Relaxed crystal structures

CaPtN (P42/mmc), relaxed in r2SCAN:
{"group": "P4_2/mmc", "cell": {"a": 3.781, "c": 7.054}, "sites": [["Ca", "2e", 0, 0, 0.25], ["Pt", "2b", 0.5, 0.5, 0], ["N", "2c", 0, 0.5, 0]]}

SrPtN (P42/mmc), relaxed in r2SCAN:
{"group": "P4_2/mmc", "cell": {"a": 3.827, "c": 7.7}, "sites": [["Sr", "2e", 0, 0, 0.25], ["Pt", "2b", 0.5, 0.5, 0], ["N", "2c", 0, 0.5, 0]]}

SrIrN (P42/mmc), relaxed in r2SCAN:
{"group": "P4_2/mmc", "cell": {"a": 3.753, "c": 7.907}, "sites": [["Sr", "2e", 0, 0, 0.25], ["Ir", "2b", 0.5, 0.5, 0], ["N", "2c", 0, 0.5, 0]]}

SrPtN (I4/mmm), relaxed in r2SCAN:
{"group": "I4/mmm", "cell": {"a": 9.275, "c": 5.355}, "sites": [["Sr", "8j", 0.1992, 0.5, 0], ["Pt", "8h", 0.1431, 0.1431, 0], ["N", "8i", 0.3066, 0, 0]]}

SrPtN (P4/mmm), relaxed in r2SCAN:
{"group": "P4/mmm", "cell": {"a": 3.87, "c": 3.808}, "sites": [["Sr", "1c", 0.5, 0.5, 0], ["Pt", "1b", 0, 0, 0.5], ["N", "1a", 0, 0, 0]]}
